Relaxed crystal structures

BiScO2 (R-3m), relaxed in r2SCAN+rVV10:
{"group": "R-3m", "cell": {"a": 3.211, "c": 20}, "sites": [["Bi", "3a", 0, 0, 0], ["Sc", "3b", 0, 0, 0.5], ["O", "6c", 0, 0, 0.2193]]}

BiScO2 (R-3), relaxed in r2SCAN+rVV10:
{"group": "R-3", "cell": {"a": 5.366, "c": 50.771}, "sites": [["Sc", "6c", 0, 0, 0.3406], ["Sc", "6c", 0, 0, 0.0422], ["Sc", "6c", 0, 0, 0.2826], ["Bi", "6c", 0, 0, 0.4215], ["Bi", "6c", 0, 0, 0.1316], ["Bi", "6c", 0, 0, 0.1921], ["O", "18f", 0.3622, 0.3269, 0.023], ["O", "18f", 0.317, -0.0006, 0.0686]]}

BiScO2 (Pmmn), relaxed in r2SCAN+rVV10:
{"group": "Pmmn", "origin": 2, "cell": {"a": 3.256, "b": 3.881, "c": 11.715}, "sites": [["Bi", "2a", 0.25, 0.25, 0.1211], ["Sc", "2b", 0.25, 0.75, 0.5848], ["O", "2a", 0.25, 0.25, 0.2983], ["O", "2a", 0.25, 0.25, 0.5337]]}

BiScO2 (P-1), no spin, relaxed in r2SCAN+rVV10:
{"group": "P-1", "cell": {"a": 6.553, "b": 7.912, "c": 11.83, "alpha": 89.97, "beta": 89.81, "gamma": 90.01}, "sites": [["Bi", "2i", 0.1202, 0.1529, 0.1304], ["Bi", "2i", 0.6398, 0.2005, 0.1295], ["Bi", "2i", 0.1369, 0.5449, 0.1327], ["Bi", "2i", 0.6173, 0.5977, 0.1311], ["O", "2i", 0.1258, 0.124, 0.3049], ["O", "2i", 0.6268, 0.1428, 0.3018], ["O", "2i", 0.1264, 0.6097, 0.3025], ["O", "2i", 0.6256, 0.6225, 0.3049], ["O", "2i", 0.1251, 0.1252, 0.5354], ["O", "2i", 0.6245, 0.1243, 0.535], ["O", "2i", 0.1245, 0.6255, 0.5333], ["O", "2i", 0.625, 0.625, 0.5336], ["Sc", "2i", 0.1243, 0.3754, 0.582], ["Sc", "2i", 0.6249, 0.3751, 0.5812], ["Sc", "2i", 0.1248, 0.875, 0.5819], ["Sc", "2i", 0.6241, 0.8742, 0.5827]]}

BiScO2 (P-1), relaxed in r2SCAN+rVV10:
{"group": "P-1", "cell": {"a": 5.317, "b": 9.174, "c": 18.598, "alpha": 86.12, "beta": 86.64, "gamma": 89.97}, "sites": [["Sc", "2i", 0.9957, 0.3305, 0.0193], ["Sc", "2i", 0.4959, 0.8304, 0.0194], ["Sc", "2i", 0.9758, -0.0158, 0.117], ["Sc", "2i", 0.4758, 0.4837, 0.1172], ["Sc", "2i", 0.4715, 0.1477, 0.1401], ["Sc", "2i", 0.971, 0.6467, 0.1401], ["Bi", "2i", 0.9503, 0.2993, 0.2448], ["Bi", "2i", 0.4501, 0.8, 0.2435], ["O", "2i", 0.1853, 0.1545, 0.0635], ["O", "2i", 0.6853, 0.6543, 0.0638], ["O", "2i", 0.6431, 0.0086, 0.0637], ["O", "2i", 0.1432, 0.5085, 0.0636], ["O", "2i", 0.133, 0.8106, 0.0637], ["O", "2i", 0.6328, 0.3107, 0.0635], ["O", "2i", 0.2778, -0.026, 0.19], ["O", "2i", 0.7787, 0.4727, 0.1903], ["O", "2i", 0.8026, 0.1333, 0.1901], ["O", "2i", 0.3025, 0.6327, 0.19], ["O", "2i", 0.801, 0.8153, 0.1898], ["O", "2i", 0.3007, 0.3154, 0.19], ["Bi", "2i", 0.0716, 0.5204, 0.4203], ["Bi", "2i", 0.0692, 1.0021, 0.4202], ["Bi", "2i", 0.4438, 0.2627, 0.4047], ["Bi", "2i", 0.4697, 0.759, 0.4371]]}

BiSc3O6 (R3), no spin, relaxed in r2SCAN+rVV10:
{"group": "R3", "cell": {"a": 5.503, "c": 14.333}, "sites": [["Bi", "3a", 0, 0, 0.365], ["Sc", "3a", 0, 0, 0.1451], ["Sc", "3a", 0, 0, 0.64], ["Sc", "3a", 0, 0, 0.8515], ["O", "9b", 0.3024, -0.0097, 0.2429], ["O", "9b", 0.6953, -0.0554, 0.7458]]}

BiSc3O6 (R-3), no spin, relaxed in r2SCAN+rVV10:
{"group": "R-3", "cell": {"a": 5.361, "c": 32.162}, "sites": [["Sc", "6c", 0, 0, 0.3221], ["Sc", "6c", 0, 0, 0.0665], ["Sc", "6c", 0, 0, 0.4137], ["Bi", "6c", 0, 0, 0.1935], ["O", "18f", 0.6375, 0.6721, 0.0364], ["O", "18f", 0.6842, -0.0025, 0.1088]]}

BiScO2 (P-1), relaxed in r2SCAN+rVV10:
{"group": "P-1", "cell": {"a": 5.328, "b": 5.667, "c": 26.631, "alpha": 90.63, "beta": 91.65, "gamma": 90}, "sites": [["O", "2i", 0.8542, 0.3414, 0.0291], ["O", "2i", 0.6541, 0.8415, 0.0291], ["Sc", "2i", 0.0067, 0.6992, 0.0418], ["Sc", "2i", 0.505, 0.1992, 0.0418], ["O", "2i", 0.3104, 0.4769, 0.0734], ["O", "2i", 0.2104, 0.9772, 0.0733], ["Sc", "2i", 0.0119, 0.2555, 0.1033], ["Sc", "2i", 0.5174, 0.7558, 0.1034], ["O", "2i", 0.8678, 0.6127, 0.1148], ["O", "2i", 0.6652, 0.1129, 0.1149], ["O", "2i", 0.3826, 0.7981, 0.1754], ["O", "2i", 0.1648, 0.2963, 0.1759], ["Sc", "2i", 0.5211, 0.1574, 0.1855], ["Sc", "2i", 0.0319, 0.6566, 0.1853], ["O", "2i", 0.834, 0.9389, 0.2134], ["O", "2i", 0.724, 0.4425, 0.2132], ["O", "2i", 0.4089, 0.0911, 0.26], ["O", "2i", 0.169, 0.5919, 0.2598], ["Bi", "2i", 0.5485, 0.7216, 0.2606], ["Bi", "2i", 0.0298, 0.2189, 0.2604], ["Bi", "2i", 0.0281, 0.741, 0.366], ["Bi", "2i", 0.3149, 0.2474, 0.3942], ["Bi", "2i", 0.5805, 0.7491, 0.4373], ["Bi", "2i", 0.9219, 0.2479, 0.4735]]}

BiScO2 (R-3m), relaxed in r2SCAN+rVV10:
{"group": "R-3m", "cell": {"a": 3.282, "c": 20.336}, "sites": [["Bi", "3a", 0, 0, 0], ["Sc", "3b", 0, 0, 0.5], ["O", "6c", 0, 0, 0.1171]]}

BiScO2 (P-1), relaxed in r2SCAN+rVV10:
{"group": "P-1", "cell": {"a": 5.359, "b": 5.69, "c": 39.043, "alpha": 91.42, "beta": 90.32, "gamma": 89.86}, "sites": [["O", "2i", 0.8514, 0.3429, 0.02], ["O", "2i", 0.65, 0.8423, 0.0196], ["Sc", "2i", 0.001, 0.7024, 0.0283], ["Sc", "2i", 0.503, 0.2011, 0.0287], ["O", "2i", 0.3016, 0.4812, 0.0491], ["O", "2i", 0.2027, 0.9813, 0.0497], ["Sc", "2i", 1.0031, 0.2627, 0.0706], ["Sc", "2i", 0.5035, 0.7591, 0.0695], ["O", "2i", 0.8534, 0.6211, 0.078], ["O", "2i", 0.656, 0.1148, 0.0782], ["O", "2i", 0.3549, 0.8067, 0.1187], ["O", "2i", 0.1654, 0.316, 0.1186], ["Sc", "2i", 0.5041, 0.1587, 0.1265], ["Sc", "2i", 0.0026, 0.6688, 0.1261], ["O", "2i", 0.8124, 0.9526, 0.1477], ["O", "2i", 0.7185, 0.4307, 0.1422], ["Bi", "2i", 0.5083, 0.708, 0.173], ["Sc", "2i", 0.0018, 0.237, 0.1699], ["O", "2i", 0.362, 0.1135, 0.1795], ["O", "2i", 0.1041, 0.6005, 0.1789], ["O", "2i", 0.8385, 0.3014, 0.2167], ["O", "2i", 0.6631, 0.8043, 0.2301], ["Sc", "2i", 1.0049, 0.6346, 0.2304], ["Sc", "2i", 0.5117, 0.1515, 0.2291], ["O", "2i", 0.3093, 0.4304, 0.2486], ["O", "2i", 0.1982, 0.9381, 0.2486], ["O", "2i", 0.89, 0.5664, 0.281], ["O", "2i", 0.6502, 0.1047, 0.2829], ["Bi", "2i", 0.0336, 0.2091, 0.2846], ["Bi", "2i", 0.514, 0.7168, 0.2803], ["Bi", "2i", 0.5104, 0.2202, 0.3497], ["Bi", "2i", 0.784, 0.7403, 0.3708], ["Bi", "2i", 0.0312, 0.2317, 0.3971], ["Bi", "2i", 0.4056, 0.7379, 0.4282], ["Bi", "2i", 0.5656, 0.2426, 0.4607], ["Bi", "2i", 0.8475, 0.7458, 0.485]]}

BiScO2 (P-1), relaxed in r2SCAN+rVV10:
{"group": "P-1", "cell": {"a": 5.382, "b": 9.27, "c": 27.122, "alpha": 85.65, "beta": 93.21, "gamma": 90.08}, "sites": [["Sc", "2i", 0.003, 0.3317, 0.0123], ["Sc", "2i", 0.5033, 0.8289, 0.0122], ["Sc", "2i", 0.0229, 0.9778, 0.0733], ["Sc", "2i", 0.5173, 0.4897, 0.0748], ["Bi", "2i", 0.5296, 0.1426, 0.1062], ["Sc", "2i", 0.0275, 0.6432, 0.1006], ["Sc", "2i", 0.0461, 0.3006, 0.1702], ["Sc", "2i", 0.5495, 0.7897, 0.1696], ["Sc", "2i", 0.0565, 0.9544, 0.1828], ["Sc", "2i", 0.5457, 0.4624, 0.1845], ["Bi", "2i", 0.5723, 0.1076, 0.254], ["Bi", "2i", 0.0706, 0.6105, 0.2576], ["O", "2i", 0.2112, 0.153, 0.0417], ["O", "2i", 0.716, 0.6578, 0.0438], ["O", "2i", 0.6674, 0.007, 0.0423], ["O", "2i", 0.1596, 0.5095, 0.0435], ["O", "2i", 0.1618, 0.8025, 0.0429], ["O", "2i", 0.6567, 0.313, 0.0426], ["O", "2i", 0.3225, 0.9359, 0.13], ["O", "2i", 0.8316, 0.4677, 0.1317], ["O", "2i", 0.9499, 0.1258, 0.13], ["O", "2i", 0.3891, 0.6261, 0.1317], ["O", "2i", 0.869, 0.8207, 0.1304], ["O", "2i", 0.3543, 0.3467, 0.1314], ["O", "2i", 0.7311, 0.2805, 0.2146], ["O", "2i", 0.2426, 0.7825, 0.2203], ["O", "2i", 0.2287, 0.1239, 0.2165], ["O", "2i", 0.7247, 0.6243, 0.2195], ["O", "2i", 0.7156, 0.9513, 0.2132], ["O", "2i", 0.2193, 0.4454, 0.2209], ["Bi", "2i", 0.2901, 0.8977, 0.3831], ["Bi", "2i", 0.2883, 0.3961, 0.3846], ["Bi", "2i", 0.6518, 0.6504, 0.3834], ["Bi", "2i", 0.656, 0.1515, 0.3896], ["Bi", "2i", 0.1836, 0.8717, 0.497], ["Bi", "2i", 0.202, 0.3796, 0.5006]]}

BiScO2 (P63/mmc), relaxed in r2SCAN+rVV10:
{"group": "P6_3/mmc", "cell": {"a": 3.278, "c": 13.571}, "sites": [["Bi", "2c", "1/3", "2/3", 0.25], ["Sc", "2a", 0, 0, 0], ["O", "4f", "1/3", "2/3", 0.0744]]}

BiScO2 (Fmm2), relaxed in r2SCAN+rVV10:
{"group": "Fmm2", "cell": {"a": 6.481, "b": 41.398, "c": 8.036}, "sites": [["Bi", "4a", 0, 0, 0], ["Bi", "4a", 0, 0, 0.4961], ["Bi", "8b", 0.25, 0.25, 0.0488], ["Bi", "8c", 0, 0.0554, 0.748], ["Bi", "8c", 0, 0.0708, 0.248], ["Sc", "8c", 0, 0.1806, 0.2482], ["Sc", "8c", 0, 0.1809, 0.7483], ["Sc", "16e", 0.25, 0.1344, 0.498], ["O", "8c", 0, 0.1026, 0.0363], ["O", "8c", 0, 0.1026, 0.4598], ["O", "8c", 0, 0.1693, 0.4973], ["O", "8c", 0, 0.1693, 0.9978], ["O", "16e", 0.2448, 0.1465, 0.7481], ["O", "16e", 0.2484, 0.2136, 0.2418]]}
